Relaxed structures from a DFT study of a free-standing 0.43 nm thick (100) film of Mo2N (I41/amd); 2 atomic layers

They can include metastable forms, forms that only their symmetry keeps from distorting, and reference structures, such as a clean host or a free molecule. Many lattices were held, and may come from another functional.

A film (8 Mo and 4 N atoms), relaxed in PBEsol:
12
Lattice="4.2553 0 0 0 7.925 0 0 0 17.1" pbc="T T F"
N 2.128 3.92 7.34
N 0 5.987 7.34
Mo 0 3.748 7.529
Mo 2.128 6.158 7.529
Mo 0 0.144 7.742
Mo 2.128 1.837 7.742
Mo 2.128 4.106 9.358
Mo 0 5.8 9.358
Mo 0 2.195 9.571
Mo 2.128 7.711 9.571
N 2.128 2.024 9.76
N 0 7.882 9.76

A film (8 Mo and 4 N atoms), relaxed in r2SCAN:
12
Lattice="4.2553 0 0 0 7.925 0 0 0 17.1" pbc="T T F"
N 2.128 3.925 7.337
N 0 5.981 7.337
Mo 0 3.669 7.504
Mo 2.128 6.237 7.504
Mo 0 0.174 7.737
Mo 2.128 1.807 7.737
Mo 2.128 4.137 9.363
Mo 0 5.769 9.363
Mo 0 2.275 9.596
Mo 2.128 7.632 9.596
N 2.128 2.019 9.763
N 0 7.888 9.763
